Relaxed structures from a DFT study of a free-standing (10-10) film of 6 cation layers cut from wurtzite (P63mc) ZnO; at -2% biaxial strain, bare

They can include metastable forms, forms that only their symmetry keeps from distorting, and reference structures, such as a clean host or a free molecule. Many lattices were held, and may come from another functional. Learned potentials proposed many of the starting structures, and made any amorphous part.

A bulk crystal (ZnO), relaxed in r2SCAN+rVV10 with the lattice of the film's plane held:
{"group": "Cmc2_1", "cell": {"a": 3.166, "b": 5.73, "c": 5.096}, "sites": [["O", "4a", 0, 0.3378, 0.6169], ["Zn", "4a", 0, 0.3363, 0.0031]]}

A film (12 O and 12 Zn atoms), relaxed in r2SCAN+rVV10:
24
Lattice="3.166 0 0 0 5.096 0 0 0 29.4" pbc="T T F"
O 3.13 1.991 7.009
Zn 3.13 0.187 7.363
Zn 1.547 2.541 7.922
O 1.547 4.492 8.075
O 1.543 1.95 9.867
Zn 1.542 5.092 9.977
Zn 3.125 2.511 10.862
O 3.126 4.482 10.929
O 3.13 1.935 12.744
Zn 3.128 5.064 12.799
Zn 1.546 2.51 13.741
O 1.546 4.479 13.788
O 1.553 1.929 15.612
Zn 1.55 5.057 15.659
Zn 3.135 2.513 16.6
O 3.134 4.479 16.656
O 3.142 1.923 18.469
Zn 3.139 5.049 18.54
Zn 1.559 2.528 19.423
O 1.557 4.482 19.532
O 1.563 1.92 21.323
Zn 1.56 5.063 21.478
Zn 3.146 2.708 22.036
O 3.143 4.513 22.391
